Relaxed structures from a DFT study of interstitial H in amorphous In-Ga-Zn oxide (In:Ga:Zn = 2:1:3)

They can include metastable forms and reference structures, such as a clean host or a free molecule. Learned potentials proposed many of the starting structures, and made any amorphous part.

A periodic cell (Ga12HIn24O90Zn36, charge +1), relaxed in HSE06:
163
Lattice="12.7144 0 0 0 12.7144 0 0 0 12.7144" pbc="T T T"
O 1.772 3.248 0.125
O 9.564 3.47 0.119
Zn 10.203 11.016 0.122
O 12.161 11.229 0.368
O 9.111 0.02 0.594
Zn 7.7 9.201 0.578
O 11.865 1.503 0.727
Zn 12.664 9.268 0.658
O 5.847 0.303 1.04
Zn 9.927 1.835 1.014
Zn 5.251 11.21 0.995
In 3.479 4.211 1.07
O 2.313 5.969 1.112
Zn 10.124 7.451 1.077
O 1.812 9.277 1.081
Zn 4.611 7.403 1.194
O 9.618 9.425 1.229
O 1.907 0.5 1.298
Ga 0.132 12.69 1.288
Zn 0.264 2.99 1.404
O 6.548 7.87 1.43
O 11.786 4.593 1.453
In 7.141 5.862 1.46
Ga 0.446 5.998 1.54
O 12.059 7.586 1.575
O 7.145 10.642 1.813
O 5.095 5.51 1.875
In 7.58 0.021 2.145
O 9.037 6.096 2.165
O 4.282 10.485 2.542
O 9.785 2.311 2.936
O 3.628 3.276 2.907
Zn 2.522 1.421 2.961
O 6.988 1.842 3.035
In 2.556 9.299 2.967
O 12.254 12.445 3.01
O 1.033 2.731 3.147
In 10.439 4.518 3.06
O 4.343 7.91 3.137
In 6.085 9.226 3.141
In 9.197 10.123 3.26
O 0.641 5.662 3.407
Zn 10.652 0.669 3.555
Ga 4.914 6.185 3.627
Zn 11.973 7.985 3.579
O 9.027 12.188 3.607
Zn 5.187 2.325 3.698
O 7.957 8.606 3.842
In 2.18 4.428 3.962
O 1.077 8.411 4.034
O 3.982 0.836 4.085
Ga 8.206 2.633 4.1
O 10.766 6.444 4.181
O 6.592 6.049 4.292
O 10.814 9.396 4.34
O 8.726 4.41 4.397
In 8.629 6.724 4.38
In 4.164 11.573 4.442
O 6.141 10.798 4.503
O 2.176 10.853 4.476
Zn 0.037 2.537 4.796
O 3.7 5.572 4.8
In 0.362 11.932 4.833
O 11.309 3.728 4.883
O 1.166 1.088 5.38
O 6.025 3.022 5.355
In 12.289 5.639 5.437
O 11.148 0.302 5.46
O 8.694 1.982 5.77
O 1.164 4.203 5.82
Zn 6.388 4.844 5.936
In 1.483 9.014 5.968
O 8.639 10.614 6.016
In 9.069 12.626 5.976
Ga 6.739 10.751 6.223
In 9.642 3.908 6.35
Zn 3.873 6.839 6.251
In 10.123 9.216 6.281
O 12.708 10.536 6.29
Zn 5.903 1.521 6.427
O 8.989 7.443 6.439
O 3.512 8.698 6.398
O 0.346 7.248 6.491
O 4.54 11.238 6.503
O 6.996 12.578 6.76
Ga 1.81 1.552 7.006
O 5.562 6.288 7.105
Zn 11.493 1.112 7.151
O 7.94 4.863 7.194
O 11.107 5.173 7.221
O 3.033 2.876 7.361
Ga 2.06 4.405 7.412
O 6.393 9.314 7.372
H 7.953 2.09 7.496
O 2.845 6.026 7.753
In 7.26 7.371 7.751
Ga 4.561 9.49 7.75
Ga 3.976 12.28 7.882
O 2.243 0.038 7.969
O 9.905 0.082 8.002
O 0.272 1.875 8.036
O 10.457 2.731 7.957
Ga 12.586 10.357 8.108
O 5.023 1.082 8.165
Zn 10.182 6.495 8.157
O 1.257 9.163 8.238
O 10.843 9.662 8.194
O 7.76 2.053 8.463
In 0.836 6.951 8.471
Zn 6.703 0.208 8.738
Zn 11.917 3.767 8.685
Zn 7.269 4.117 8.849
O 0.878 4.745 8.83
Ga 9.503 1.625 9.01
O 4.483 10.96 9.022
Zn 4.034 2.576 9.113
In 4.49 6.087 9.088
O 8.939 7.58 9.192
O 4.228 8.329 9.243
O 5.376 4.027 9.381
O 11.66 7.058 9.448
O 12.421 11.637 9.388
Zn 1.061 0.692 9.451
Zn 10.449 11.762 9.564
O 6.356 6.835 9.713
Zn 2.48 9.101 9.783
O 8.637 4.577 10.146
In 10.501 8.716 10.116
O 2.388 2.353 10.169
O 7.43 12.088 10.212
O 1.702 7.388 10.361
O 10.075 0.969 10.603
Zn 7.734 10.34 10.627
O 12.006 3.459 10.744
Zn 4.112 11.483 10.823
In 1.421 4.133 10.855
O 3.43 5.16 10.881
In 8.087 6.511 10.866
Zn 5.441 8.45 10.923
O 9.721 10.541 10.906
O 2.282 10.565 11.025
Zn 12.658 7.312 11.207
Zn 0.406 11.091 11.232
O 0.655 0.47 11.319
Zn 5.261 4.387 11.324
O 4.205 0.566 11.449
Zn 11.771 1.634 11.436
O 7.394 8.703 11.439
O 12.115 9.128 11.454
Zn 8.345 0.457 11.554
O 7.101 1.931 11.556
Zn 8.033 3.591 11.717
Zn 2.59 6.604 11.919
O 9.92 6.676 11.991
In 2.411 1.352 12.106
In 10.965 4.791 12.084
O 0.237 5.684 12.134
O 4.968 10.282 12.073
O 6.88 5.237 12.224
O 4.062 7.805 12.191
Ga 5.551 1.441 12.376
Zn 3.144 9.58 12.51
O 4.713 3.061 12.632

A periodic cell (Ga12HIn24O90Zn36, charge +1), relaxed in r2SCAN:
163
Lattice="12.7144 0 0 0 12.7144 0 0 0 12.7144" pbc="T T T"
O 1.771 3.257 0.109
Zn 10.226 10.96 0.084
O 12.174 11.229 0.336
Zn 7.791 9.144 0.542
Zn 12.629 9.265 0.646
O 9.181 12.712 0.563
O 11.839 1.508 0.657
Zn 5.242 11.261 0.926
Zn 9.921 1.851 0.965
O 1.784 9.249 1.039
O 5.969 0.353 1.07
In 3.458 4.178 1.129
O 2.297 5.954 1.108
Zn 4.625 7.379 1.097
Zn 10.097 7.429 1.115
O 9.665 9.418 1.243
Ga 0.132 12.71 1.229
O 1.908 0.529 1.262
Zn 0.228 2.992 1.339
O 6.569 7.793 1.279
O 11.688 4.539 1.388
In 7.138 5.787 1.384
Ga 0.391 5.96 1.445
O 12.039 7.575 1.536
O 7.058 10.582 1.629
O 5.082 5.475 1.825
O 9.024 6.006 2.123
In 7.702 12.514 2.097
O 4.268 10.511 2.467
O 9.566 2.268 2.879
In 2.576 9.283 2.922
Zn 2.426 1.442 2.962
O 3.576 3.309 3.03
O 4.357 7.893 3.025
In 6.108 9.187 3.008
O 12.276 12.522 2.964
O 0.95 2.777 3.109
In 10.391 4.468 3.059
O 0.481 5.701 3.331
In 9.391 9.995 3.406
Zn 10.656 0.73 3.488
O 9.191 12.071 3.526
O 6.944 1.203 3.577
Ga 4.863 6.171 3.576
Zn 12.127 7.791 3.569
O 8 8.523 3.607
In 2.051 4.533 3.93
O 3.867 0.804 4.057
O 1.23 8.259 4.056
Zn 4.882 2.378 4.213
Ga 8.075 2.601 4.231
O 10.706 6.378 4.163
O 6.527 6.027 4.263
In 8.57 6.67 4.337
H 6.841 0.634 4.375
O 8.655 4.364 4.392
O 11.03 9.231 4.386
O 6.16 10.701 4.41
O 2.166 10.837 4.427
In 4.188 11.539 4.417
Zn 12.705 2.524 4.795
O 3.639 5.606 4.776
In 0.397 11.971 4.789
O 11.244 3.685 4.896
O 1.219 1.146 5.322
O 11.22 0.355 5.392
O 6.246 3.006 5.37
In 12.114 5.636 5.553
O 8.763 1.923 5.797
O 1.07 4.295 5.805
O 8.79 10.425 5.819
Zn 6.38 4.894 5.931
In 9.197 12.489 5.898
In 1.469 9.037 5.953
Ga 6.865 10.691 6.107
Zn 3.86 6.905 6.199
O 8.864 7.418 6.306
O 3.523 8.759 6.341
In 10.264 8.96 6.321
O 0.044 10.613 6.298
O 7.126 12.535 6.295
In 9.594 3.837 6.4
O 0.052 7.38 6.51
O 4.596 11.27 6.465
Zn 6.741 1.658 6.818
Ga 1.873 1.571 6.962
Zn 11.522 1.074 7.149
O 5.515 6.291 7.074
O 7.919 4.891 7.198
O 3.051 2.966 7.259
O 11.025 5.111 7.342
O 6.423 9.323 7.306
Ga 2.037 4.472 7.361
O 2.762 6.127 7.691
In 7.277 7.362 7.707
Ga 4.589 9.575 7.686
Ga 4.182 12.389 7.838
O 9.945 12.685 7.929
O 2.405 0.116 7.951
O 0.323 1.851 8.002
O 10.47 2.632 7.957
Ga 12.597 10.37 8.099
O 5.142 1.206 8.223
O 1.237 9.13 8.224
O 10.887 9.617 8.207
In 0.703 6.958 8.467
O 7.673 2.098 8.59
Zn 11.955 3.643 8.665
Zn 10.031 5.951 8.73
Zn 7.274 4.078 8.813
O 0.859 4.74 8.795
Ga 9.367 1.505 8.86
Zn 4.006 2.662 9.016
In 4.441 6.147 9.045
O 4.528 11.012 8.986
O 8.927 7.542 9.165
O 4.214 8.388 9.18
Zn 1.127 0.646 9.404
O 5.383 4.066 9.357
O 12.448 11.665 9.364
Zn 6.426 0.903 9.617
O 11.601 6.906 9.608
Zn 10.465 11.749 9.566
O 6.307 6.882 9.686
Zn 2.471 9.088 9.751
O 8.775 4.756 10.013
O 2.42 2.376 10.13
In 10.47 8.677 10.09
O 1.68 7.377 10.342
O 7.402 12.158 10.286
O 10.073 0.935 10.498
Zn 7.679 10.408 10.63
O 12.014 3.457 10.722
In 1.414 4.146 10.826
O 3.406 5.175 10.834
Zn 4.073 11.493 10.756
In 7.991 6.624 10.895
Zn 5.405 8.527 10.857
O 9.698 10.53 10.884
O 2.266 10.571 10.978
Zn 0.399 11.09 11.209
O 0.669 0.485 11.277
Zn 11.745 1.612 11.344
Zn 5.192 4.387 11.293
Zn 12.674 7.346 11.266
O 4.267 0.565 11.447
O 7.03 1.913 11.389
O 7.373 8.743 11.395
O 12.103 9.154 11.419
Zn 8.033 3.596 11.486
Zn 8.441 0.455 11.561
Zn 2.57 6.599 11.915
In 10.904 4.801 12.021
O 9.838 6.693 12.02
O 4.924 10.304 12.023
In 2.432 1.367 12.062
O 6.876 5.155 12.122
O 4.04 7.814 12.117
O 0.209 5.684 12.15
Ga 5.561 1.463 12.436
Zn 3.123 9.595 12.489
O 4.716 3.07 12.653
O 9.499 3.389 12.655

A periodic cell (Ga12HIn24O90Zn36, charge +1), relaxed in HSE06:
163
Lattice="12.7144 0 0 0 12.7144 0 0 0 12.7144" pbc="T T T"
O 1.789 3.25 0.101
Zn 10.232 10.949 0.053
O 12.174 11.228 0.33
Zn 7.764 9.15 0.538
Zn 12.637 9.257 0.644
O 9.18 12.709 0.553
O 11.852 1.504 0.657
Zn 5.253 11.271 0.931
Zn 9.935 1.842 0.98
O 5.996 0.36 1.058
In 3.465 4.177 1.128
O 2.293 5.929 1.123
Zn 4.618 7.385 1.121
Zn 10.105 7.41 1.097
O 1.783 9.257 1.057
O 1.894 0.533 1.248
O 9.657 9.406 1.215
Ga 0.126 12.702 1.235
Zn 0.243 2.989 1.337
O 6.562 7.803 1.299
O 11.693 4.536 1.42
In 7.134 5.808 1.388
Ga 0.391 5.965 1.468
O 12.034 7.573 1.553
O 7.069 10.587 1.65
O 5.089 5.488 1.831
O 9.013 6.005 2.132
In 7.712 12.52 2.087
O 4.275 10.513 2.459
Zn 2.442 1.449 2.939
O 9.589 2.255 2.885
In 2.575 9.318 2.928
O 3.589 3.342 3.029
O 4.359 7.91 3.044
In 6.106 9.194 3.018
O 12.285 12.511 2.97
O 0.986 2.797 3.099
In 10.393 4.476 3.076
In 9.385 9.983 3.332
O 0.5 5.716 3.351
Zn 10.651 0.692 3.512
O 9.183 12.036 3.509
O 6.974 1.203 3.571
Ga 4.872 6.187 3.578
Zn 12.101 7.812 3.591
O 8.001 8.533 3.615
In 2.071 4.556 3.928
O 3.883 0.816 4.033
O 1.189 8.345 4.042
Zn 4.896 2.39 4.192
Ga 8.099 2.594 4.226
O 10.704 6.373 4.189
O 6.537 6.035 4.253
In 8.569 6.677 4.331
H 6.866 0.646 4.375
O 8.665 4.358 4.379
O 10.953 9.228 4.415
O 6.119 10.68 4.421
O 2.197 10.878 4.393
In 4.194 11.562 4.406
Zn 0.034 2.555 4.778
O 3.643 5.635 4.771
In 0.417 11.963 4.784
O 11.258 3.686 4.89
O 1.201 1.135 5.327
O 11.203 0.294 5.402
O 6.258 3.011 5.356
In 12.132 5.617 5.551
O 8.798 1.925 5.781
O 1.092 4.27 5.793
Zn 6.421 4.906 5.919
O 8.699 10.47 5.884
In 9.167 12.494 5.903
In 1.478 8.992 5.968
Ga 6.778 10.743 6.13
Zn 3.876 6.894 6.232
O 7.092 12.588 6.228
O 8.798 7.423 6.308
In 10.111 9.009 6.309
O 0.126 10.607 6.287
In 9.611 3.832 6.388
O 3.514 8.753 6.379
O 0.231 7.264 6.498
O 4.626 11.287 6.464
Zn 6.725 1.683 6.812
Ga 1.861 1.568 6.956
Zn 11.503 1.071 7.128
O 5.545 6.297 7.086
O 7.943 4.852 7.18
O 3.041 2.951 7.261
O 11.025 5.114 7.328
O 6.402 9.357 7.35
Ga 2.044 4.465 7.355
O 2.809 6.084 7.723
In 7.246 7.407 7.731
Ga 4.569 9.564 7.721
Ga 4.173 12.387 7.837
O 2.404 0.119 7.936
O 9.918 12.695 7.924
O 0.311 1.836 7.99
O 10.475 2.636 7.951
O 10.884 9.598 8.142
Ga 12.591 10.35 8.067
O 5.135 1.192 8.241
O 1.208 9.1 8.24
In 0.722 6.931 8.484
O 7.671 2.099 8.579
Zn 11.966 3.635 8.666
Zn 10.013 5.953 8.713
Ga 9.366 1.52 8.847
Zn 7.273 4.086 8.802
O 0.873 4.728 8.795
Zn 4.004 2.659 9.009
O 4.462 11.005 8.985
In 4.463 6.133 9.059
O 8.923 7.562 9.164
O 4.208 8.371 9.206
O 12.438 11.629 9.346
Zn 1.117 0.629 9.382
O 5.381 4.07 9.365
Zn 6.444 0.912 9.617
O 11.595 6.918 9.576
Zn 10.469 11.781 9.559
O 6.315 6.881 9.695
Zn 2.45 9.068 9.76
O 8.752 4.767 10
In 10.494 8.695 10.032
O 2.421 2.375 10.136
O 7.378 12.152 10.31
O 1.658 7.359 10.361
O 10.066 0.943 10.483
Zn 7.703 10.397 10.602
O 12.032 3.466 10.728
In 1.43 4.136 10.824
O 3.41 5.172 10.85
O 9.707 10.522 10.843
Zn 4.064 11.49 10.771
In 8.007 6.627 10.889
Zn 5.394 8.522 10.886
O 2.257 10.556 10.987
O 0.658 0.481 11.249
Zn 0.394 11.082 11.199
Zn 11.739 1.622 11.346
Zn 5.206 4.39 11.303
Zn 12.637 7.319 11.254
O 7.02 1.93 11.389
O 7.37 8.741 11.392
O 12.072 9.133 11.427
O 4.243 0.564 11.488
Zn 8.047 3.614 11.501
Zn 8.432 0.471 11.555
Zn 2.569 6.593 11.925
O 9.839 6.636 12.027
O 4.918 10.308 12.034
In 2.404 1.357 12.051
In 10.929 4.782 12.053
O 6.898 5.174 12.135
O 4.026 7.817 12.144
O 0.205 5.679 12.174
Ga 5.555 1.472 12.439
Zn 3.116 9.599 12.499
O 9.537 3.354 12.622
O 4.751 3.091 12.681

A periodic cell (Ga12HIn24O90Zn36, charge -1), relaxed in r2SCAN:
163
Lattice="12.7144 0 0 0 12.7144 0 0 0 12.7144" pbc="T T T"
O 1.721 3.267 0.092
Zn 10.151 11.037 0.127
O 12.122 11.242 0.321
O 9.106 0.028 0.587
Zn 7.738 9.213 0.631
O 11.821 1.516 0.658
Zn 12.626 9.301 0.65
Zn 9.879 1.873 0.967
Zn 5.255 11.182 1.001
O 5.784 0.287 1.069
In 3.432 4.214 1.066
O 2.295 6.004 1.094
Zn 4.602 7.413 1.135
Zn 10.089 7.47 1.127
O 1.783 9.357 1.084
O 1.853 0.504 1.212
Ga 0.079 12.712 1.232
Zn 0.183 3.011 1.337
O 9.643 9.453 1.26
O 11.725 4.612 1.398
In 7.119 5.806 1.443
O 6.542 7.831 1.353
Ga 0.412 5.99 1.487
O 12.052 7.602 1.534
O 5.059 5.492 1.815
O 7.11 10.661 1.811
In 7.57 0.065 2.143
O 9.031 6.027 2.125
O 4.331 10.496 2.589
Zn 2.357 1.454 2.869
O 6.935 1.973 2.85
O 9.775 2.362 2.852
O 3.543 3.298 2.916
In 2.588 9.341 2.972
O 12.221 12.487 2.969
O 0.889 2.752 3.114
In 10.406 4.451 3.063
O 4.323 7.88 3.067
In 6.101 9.175 3.125
O 0.55 5.694 3.363
In 9.28 10.132 3.397
Zn 10.624 0.771 3.53
Ga 4.849 6.148 3.579
Zn 12.081 7.864 3.562
O 8.024 8.539 3.643
O 9.039 12.22 3.595
Zn 5.101 2.184 3.693
O 3.786 0.795 3.859
In 2.077 4.452 3.939
O 1.178 8.328 4.045
Ga 7.878 2.736 4.196
O 6.531 6.053 4.24
O 10.745 6.404 4.152
In 8.597 6.681 4.347
O 10.963 9.304 4.316
O 8.687 4.421 4.436
O 2.189 10.866 4.489
In 4.276 11.64 4.49
O 6.149 10.57 4.642
Zn 12.668 2.498 4.81
O 3.648 5.555 4.785
In 0.379 11.957 4.785
H 5.868 0.431 4.925
O 11.251 3.703 4.941
O 6.157 3.07 5.213
O 11.188 0.35 5.417
O 1.178 1.129 5.364
In 12.134 5.63 5.546
O 8.619 1.897 5.683
O 1.088 4.275 5.82
O 8.847 10.471 5.808
Zn 6.331 4.855 5.928
In 1.492 9.066 5.953
In 9.119 12.57 5.966
Zn 3.857 6.847 6.201
Zn 6.188 1.313 6.26
O 8.881 7.448 6.314
In 10.31 8.982 6.28
Ga 6.99 10.567 6.256
O 12.699 10.585 6.288
In 9.547 3.804 6.38
O 3.515 8.682 6.36
O 0.068 7.383 6.501
O 4.382 11.18 6.532
Ga 1.848 1.575 6.986
O 7.216 12.289 6.992
O 5.511 6.252 7.088
Zn 11.528 1.056 7.165
O 7.886 4.877 7.229
O 3.045 2.938 7.3
O 10.994 5.114 7.334
Ga 2.047 4.45 7.38
O 6.431 9.228 7.401
O 2.772 6.101 7.712
In 7.302 7.261 7.731
Ga 4.583 9.548 7.687
O 10.446 2.634 7.926
Ga 4.058 12.333 7.88
O 2.307 0.097 7.99
O 5.108 1.138 8.028
O 0.296 1.887 8.019
O 9.983 12.705 7.975
Ga 12.577 10.367 8.102
O 1.243 9.153 8.217
O 10.887 9.578 8.208
In 0.711 6.966 8.456
Zn 11.929 3.673 8.636
Zn 6.742 0.285 8.816
O 7.701 2.021 8.821
Zn 7.279 3.928 8.809
O 0.848 4.754 8.787
Zn 10.024 5.928 8.757
Ga 9.41 1.535 8.933
Zn 4.089 2.573 9.019
O 4.603 11.019 9.028
In 4.448 6.12 9.063
O 8.921 7.529 9.194
O 4.203 8.387 9.194
Zn 1.094 0.698 9.435
O 5.381 4.044 9.363
O 12.443 11.653 9.373
O 11.612 6.901 9.608
Zn 10.477 11.762 9.623
O 6.291 6.884 9.726
Zn 2.472 9.114 9.753
O 8.766 4.77 10.025
O 2.432 2.376 10.107
In 10.473 8.663 10.113
O 1.693 7.392 10.319
O 7.284 12.115 10.384
O 10.093 0.9 10.555
O 12.016 3.47 10.69
Zn 7.693 10.38 10.695
In 1.419 4.138 10.802
O 3.413 5.174 10.85
Zn 4.164 11.501 10.804
In 7.989 6.625 10.93
Zn 5.404 8.505 10.875
O 9.697 10.514 10.9
O 2.289 10.591 10.984
Zn 0.413 11.113 11.216
O 0.653 0.501 11.283
Zn 5.227 4.349 11.296
Zn 12.696 7.362 11.261
O 4.238 0.584 11.407
Zn 11.733 1.648 11.377
O 12.139 9.164 11.409
Zn 8.355 0.519 11.544
Zn 8.068 3.636 11.539
O 7.369 8.726 11.477
O 7.138 1.998 11.746
Zn 2.563 6.605 11.897
In 10.953 4.855 12.014
O 9.873 6.752 12.011
In 2.435 1.383 12.058
O 0.244 5.701 12.129
O 4.022 7.821 12.141
O 4.942 10.269 12.074
O 6.873 5.194 12.165
Ga 5.549 1.442 12.412
Zn 3.11 9.604 12.495
O 4.615 3.034 12.589
O 9.6 3.435 12.631

A periodic cell (Ga12HIn24O90Zn36, charge -1), relaxed in HSE06:
163
Lattice="12.7144 0 0 0 12.7144 0 0 0 12.7144" pbc="T T T"
O 1.739 3.257 0.083
Zn 10.155 11.024 0.109
O 12.122 11.239 0.32
O 9.105 0.026 0.568
O 11.85 1.507 0.645
Zn 7.719 9.213 0.628
Zn 12.629 9.293 0.652
Zn 9.911 1.86 0.965
Zn 5.265 11.201 1.007
O 5.82 0.299 1.063
In 3.436 4.208 1.071
O 2.29 5.976 1.107
Zn 10.092 7.453 1.119
O 1.779 9.353 1.102
O 1.85 0.501 1.198
Zn 4.59 7.409 1.158
O 9.63 9.445 1.247
Ga 0.081 12.702 1.237
Zn 0.194 3.01 1.333
O 11.731 4.611 1.425
In 7.115 5.827 1.433
O 6.531 7.836 1.362
Ga 0.41 5.995 1.514
O 12.045 7.599 1.552
O 5.069 5.5 1.826
O 7.119 10.665 1.819
In 7.591 0.072 2.133
O 9.013 6.017 2.136
O 4.329 10.489 2.573
Zn 2.373 1.459 2.846
O 9.841 2.354 2.832
O 6.963 1.963 2.87
O 3.56 3.324 2.923
In 2.581 9.362 2.978
O 12.246 12.482 2.977
O 0.928 2.775 3.1
In 10.399 4.436 3.076
O 4.325 7.891 3.087
In 6.093 9.184 3.122
O 0.572 5.706 3.384
In 9.24 10.128 3.357
Zn 10.626 0.747 3.551
Ga 4.862 6.159 3.586
Zn 12.041 7.889 3.583
O 8.006 8.535 3.645
O 9.039 12.201 3.571
Zn 5.113 2.179 3.686
O 3.795 0.793 3.837
In 2.101 4.473 3.939
O 1.131 8.406 4.035
Ga 7.849 2.738 4.239
O 10.738 6.395 4.173
O 6.537 6.049 4.251
In 8.591 6.678 4.339
O 10.881 9.304 4.344
O 8.69 4.408 4.432
O 2.222 10.889 4.469
In 4.269 11.645 4.474
O 6.123 10.581 4.619
Zn 12.709 2.53 4.785
O 3.651 5.586 4.784
In 0.406 11.953 4.779
H 5.857 0.438 4.912
O 11.265 3.707 4.938
O 6.157 3.065 5.235
O 11.177 0.299 5.424
O 1.164 1.124 5.36
In 12.153 5.615 5.536
O 8.67 1.899 5.667
O 1.11 4.249 5.807
O 8.751 10.514 5.819
Zn 6.365 4.87 5.934
In 1.49 9.018 5.965
In 9.101 12.576 5.973
Zn 3.869 6.846 6.234
Zn 6.132 1.31 6.275
O 8.818 7.451 6.312
In 10.151 9.032 6.268
O 0.064 10.585 6.275
Ga 6.883 10.638 6.266
In 9.569 3.806 6.371
O 3.502 8.687 6.397
O 0.242 7.269 6.492
O 4.473 11.194 6.529
Ga 1.84 1.576 6.972
O 7.198 12.341 6.997
Zn 11.516 1.056 7.143
O 5.538 6.268 7.105
O 7.911 4.847 7.214
O 3.039 2.926 7.298
O 11 5.12 7.323
Ga 2.057 4.445 7.369
O 6.415 9.268 7.429
O 2.818 6.062 7.74
Ga 4.567 9.536 7.721
In 7.276 7.311 7.752
O 10.458 2.64 7.919
Ga 4.047 12.321 7.872
O 9.967 0.003 7.97
O 2.303 0.09 7.954
O 0.293 1.873 8.005
O 5.087 1.124 8.055
O 10.878 9.568 8.139
Ga 12.571 10.351 8.067
O 1.214 9.125 8.232
In 0.732 6.94 8.474
Zn 11.945 3.67 8.632
Zn 10.008 5.93 8.741
Zn 6.75 0.32 8.832
O 7.714 2.037 8.836
Zn 7.284 3.942 8.805
O 0.869 4.742 8.785
Ga 9.418 1.551 8.922
Zn 4.083 2.582 9.015
O 4.495 10.994 9.034
In 4.47 6.111 9.077
O 8.921 7.555 9.192
O 4.2 8.365 9.219
Zn 1.095 0.683 9.406
O 5.38 4.052 9.37
O 12.432 11.617 9.355
O 11.606 6.919 9.576
Zn 10.483 11.793 9.618
O 6.304 6.885 9.733
Zn 2.456 9.099 9.758
O 8.75 4.788 10.013
O 2.434 2.37 10.111
In 10.497 8.686 10.052
O 1.673 7.379 10.336
O 7.275 12.108 10.382
O 10.093 0.909 10.541
O 12.039 3.481 10.691
Zn 7.718 10.373 10.666
In 1.435 4.128 10.8
Zn 4.141 11.5 10.824
O 3.415 5.172 10.859
In 8.008 6.631 10.923
Zn 5.393 8.499 10.907
O 9.707 10.508 10.864
O 2.271 10.571 10.999
O 0.648 0.493 11.249
Zn 12.662 7.34 11.248
Zn 0.402 11.102 11.206
Zn 5.24 4.356 11.305
Zn 11.735 1.657 11.369
O 12.105 9.145 11.418
Zn 8.341 0.534 11.531
O 4.219 0.582 11.451
O 7.364 8.729 11.473
Zn 8.086 3.648 11.553
O 7.124 2.014 11.73
Zn 2.559 6.596 11.906
In 2.406 1.37 12.047
In 10.979 4.84 12.042
O 9.871 6.696 12.026
O 0.244 5.699 12.147
O 4.928 10.276 12.089
O 6.896 5.21 12.171
O 4.007 7.822 12.168
Ga 5.546 1.456 12.419
Zn 3.099 9.604 12.508
O 4.645 3.059 12.614
O 9.645 3.394 12.583

A periodic cell (Ga12HIn24O90Zn36, charge -1), relaxed in r2SCAN:
163
Lattice="12.7144 0 0 0 12.7144 0 0 0 12.7144" pbc="T T T"
O 1.67 3.277 0.115
Zn 10.137 11.025 0.168
O 12.123 11.232 0.39
O 9.058 12.685 0.564
O 11.789 1.484 0.712
Zn 7.777 9.043 0.663
Zn 12.589 9.268 0.682
O 5.636 0.29 0.857
Zn 5.22 11.126 0.869
Zn 9.82 1.77 1.033
In 3.384 4.232 1.045
Zn 4.936 7.365 1.016
O 2.203 5.99 1.1
O 1.762 9.334 1.064
Zn 10.038 7.334 1.172
Ga 0.122 -0.001 1.269
O 1.894 0.56 1.27
O 9.683 9.384 1.292
Zn 0.184 2.96 1.395
O 11.702 4.549 1.406
Ga 0.348 5.956 1.451
O 6.768 7.585 1.48
O 12.007 7.568 1.555
O 7.038 10.582 1.631
In 7.094 5.231 1.706
O 4.952 5.507 1.793
In 7.281 0.099 2.074
O 9.036 5.916 2.193
O 4.318 10.528 2.5
O 6.858 3.229 2.552
Zn 2.504 1.496 2.948
O 9.732 2.365 2.914
O 3.499 3.371 2.929
In 2.626 9.305 2.929
O 4.408 7.951 3.018
O 12.316 12.577 3.029
In 10.468 4.488 3.131
In 6.158 9.217 3.072
O 0.934 2.762 3.158
O 0.449 5.707 3.357
In 9.471 9.947 3.379
Ga 4.822 6.218 3.541
H 8.655 12.418 3.518
Zn 10.801 0.928 3.634
Zn 5.184 2.541 3.586
Zn 12.174 7.744 3.61
O 4.132 0.897 3.795
O 8.028 8.576 3.779
O 9.527 12.025 3.785
In 2.035 4.549 3.933
Ga 7.984 2.769 3.981
O 1.267 8.287 4.067
O 6.501 5.963 4.213
O 10.731 6.403 4.24
In 8.559 6.645 4.349
O 11.074 9.21 4.429
O 2.212 10.903 4.387
In 4.257 11.655 4.365
O 8.739 4.429 4.528
O 6.215 10.731 4.519
O 3.614 5.641 4.757
In 0.47 12.017 4.83
Zn 0.066 2.533 4.89
O 11.279 3.655 4.991
O 6.234 2.946 5.23
O 1.359 1.17 5.359
O 11.315 0.422 5.505
O 8.628 1.812 5.543
In 12.073 5.605 5.655
O 1.09 4.315 5.844
Zn 6.365 4.812 5.895
O 8.855 10.428 5.927
In 1.474 9.051 5.966
In 9.238 12.499 6.031
Zn 3.865 6.865 6.225
Ga 6.976 10.6 6.178
In 10.271 8.877 6.34
O 0.1 10.65 6.335
In 9.521 3.744 6.404
O 8.838 7.365 6.356
O 3.506 8.712 6.355
O 4.407 11.25 6.415
O 0.02 7.388 6.535
Zn 6.7 1.633 6.578
O 7.181 12.368 6.852
Ga 1.885 1.605 7.039
O 5.505 6.219 7.092
O 7.843 4.777 7.247
Zn 11.559 1.045 7.28
O 6.402 9.244 7.312
O 3.057 2.981 7.364
Ga 2.033 4.471 7.421
O 10.941 5.073 7.403
O 2.753 6.13 7.733
Ga 4.575 9.574 7.655
In 7.258 7.268 7.765
Ga 4.064 12.377 7.778
O 2.313 0.109 8.027
O 10.417 2.594 7.958
O 9.987 12.669 8.016
O 5.102 1.154 8.07
O 0.324 1.922 8.052
Ga 12.573 10.372 8.126
O 1.22 9.129 8.24
O 10.895 9.556 8.222
O 7.643 1.969 8.501
In 0.679 6.975 8.496
Zn 11.893 3.668 8.679
Zn 6.639 0.166 8.803
O 0.814 4.776 8.81
Zn 9.96 5.896 8.818
Ga 9.334 1.498 8.926
Zn 7.226 3.912 8.861
O 4.622 11.048 8.928
Zn 4.06 2.53 9.102
In 4.425 6.094 9.079
O 4.197 8.398 9.167
O 8.868 7.499 9.252
O 5.346 4.025 9.416
O 12.416 11.659 9.4
Zn 1.107 0.728 9.489
O 11.573 6.894 9.624
Zn 10.453 11.749 9.688
O 6.258 6.856 9.758
Zn 2.461 9.079 9.753
O 2.354 2.412 10.137
O 8.704 4.721 10.058
In 10.443 8.645 10.125
O 7.382 12.056 10.286
O 1.672 7.386 10.375
O 10.034 0.915 10.548
O 11.968 3.437 10.707
Zn 7.679 10.329 10.744
Zn 4.04 11.5 10.689
In 1.366 4.172 10.839
Zn 5.375 8.523 10.833
O 3.387 5.194 10.893
O 9.685 10.48 10.946
In 7.926 6.571 11.025
O 2.244 10.569 10.964
O 4.15 0.617 11.183
Zn 0.376 11.099 11.249
O 0.631 0.49 11.334
Zn 5.198 4.381 11.346
Zn 12.654 7.349 11.288
Zn 11.687 1.625 11.424
O 12.108 9.157 11.435
O 7.061 1.949 11.48
O 7.334 8.675 11.506
Zn 8.319 0.472 11.558
Zn 8.018 3.59 11.603
O 4.894 10.277 11.916
In 10.888 4.777 12.046
Zn 2.569 6.639 11.963
O 9.836 6.675 12.04
In 2.424 1.412 12.085
O 0.158 5.67 12.119
Ga 5.475 1.438 12.195
O 4.055 7.825 12.175
O 6.841 5.102 12.26
O 4.518 2.985 12.549
Zn 3.091 9.58 12.476
O 9.554 3.325 12.662
